Relaxed structures: Im-3m Li(100) on I4/mmm TiAl3(001)

5 cells of Li(100) on 4 of TiAl3(001), with [012] along [100]; the film is strained by −1.8% and −1.8% in the plane and +3.4% along its normal. The learned potential PET-MAD placed the film on the substrate, for up to three pairs of terminations. DFT then relaxed up to 6 Å on each side of the interface, with the rest of the substrate held and the rest of the film rigid, and the same atoms of each slab alone.

The strained slab of Im-3m Li(100) alone (Li35), relaxed in r2SCAN+rVV10:
35
Lattice="7.6313 0 0 0 7.6313 0 0 0 24" pbc="T T F"
Li 3.408 0.693 6.382
Li 6.461 2.218 6.382
Li 1.882 3.745 6.383
Li 4.934 5.272 6.381
Li 0.355 6.797 6.381
Li 1.119 1.453 8.412
Li 4.172 2.98 8.412
Li 7.224 4.506 8.412
Li 2.645 6.033 8.412
Li 5.698 7.558 8.41
Li 3.41 0.688 10.29
Li 6.462 2.214 10.29
Li 1.883 3.74 10.29
Li 4.935 5.267 10.291
Li 0.356 6.793 10.291
Li 1.121 1.449 11.997
Li 4.173 2.975 11.997
Li 7.226 4.502 11.997
Li 2.647 6.028 11.997
Li 5.7 7.554 11.997
Li 3.408 0.69 13.738
Li 6.46 2.216 13.738
Li 1.882 3.742 13.738
Li 4.934 5.268 13.738
Li 0.355 6.795 13.738
Li 1.118 1.458 15.49
Li 4.17 2.985 15.49
Li 7.223 4.511 15.49
Li 2.644 6.037 15.49
Li 5.697 7.563 15.49
Li 3.404 0.697 17.394
Li 6.456 2.224 17.394
Li 1.877 3.75 17.394
Li 4.93 5.276 17.394
Li 0.351 6.802 17.394

The interface (Al36Li35Ti12), relaxed in r2SCAN+rVV10:
83
Lattice="7.6313 0 0 0 7.6313 0 0 0 38.4" pbc="T T F"
Al 1.906 0.002 7.699
Al 5.721 0.002 7.699
Al 0 1.908 7.699
Al 3.816 1.908 7.699
Al 1.906 3.818 7.699
Al 5.721 3.818 7.699
Al 0 5.724 7.699
Al 3.816 5.724 7.699
Ti 0.001 3.814 9.739
Ti 3.817 3.814 9.739
Ti 0.001 7.63 9.739
Ti 3.817 7.63 9.739
Al 1.907 1.908 9.798
Al 5.723 1.908 9.798
Al 1.907 5.723 9.798
Al 5.723 5.723 9.798
Al 1.907 0 11.884
Al 5.723 0 11.884
Al 0 1.907 11.885
Al 3.815 1.907 11.885
Al 1.907 3.816 11.884
Al 5.723 3.816 11.884
Al 0 5.723 11.885
Al 3.815 5.723 11.885
Ti 1.908 1.908 14.005
Ti 5.724 1.906 14.001
Al 0.001 3.815 14.027
Al 3.815 3.816 14.025
Ti 1.908 5.722 14.005
Ti 5.723 5.724 14.003
Al 0.003 7.63 14.026
Al 3.813 7.629 14.026
Al 5.725 3.824 16.144
Al 5.724 7.622 16.146
Al 1.909 0.006 16.164
Al 0.005 1.908 16.151
Al 3.811 1.907 16.15
Al 1.908 3.808 16.163
Al 0.013 5.723 16.155
Al 3.804 5.723 16.155
Al 5.712 1.905 18.192
Ti 3.819 3.829 18.245
Al 5.739 5.748 18.243
Ti 0.006 0.013 18.253
Al 1.919 1.903 18.307
Ti 0.001 3.811 18.26
Al 1.909 5.717 18.297
Ti 3.809 7.606 18.267
Li 4.213 1.806 20.409
Li 5.629 4.292 20.414
Li 7.105 1.956 20.466
Li 0.353 5.779 20.519
Li 1.952 3.43 20.6
Li 1.791 0.565 20.784
Li 3.282 5.77 20.823
Li 5.723 7.197 20.756
Li 7.407 3.902 22.538
Li 4.658 3.07 22.643
Li 3.635 0.43 23.26
Li 6.967 1.22 23.259
Li 5.25 5.599 23.423
Li 0.937 6.435 23.402
Li 2.227 3.446 23.651
Li 1.521 1.16 25.402
Li 4.573 2.686 25.402
Li 7.626 4.212 25.402
Li 3.047 5.739 25.402
Li 6.099 7.265 25.402
Li 3.808 0.4 27.143
Li 6.86 1.927 27.143
Li 2.281 3.453 27.143
Li 5.334 4.979 27.143
Li 0.755 6.505 27.143
Li 1.517 1.169 28.894
Li 4.57 2.696 28.894
Li 7.623 4.222 28.894
Li 3.044 5.748 28.894
Li 6.096 7.274 28.894
Li 3.803 0.408 30.798
Li 6.856 1.934 30.798
Li 2.277 3.461 30.798
Li 5.33 4.987 30.798
Li 0.751 6.513 30.798
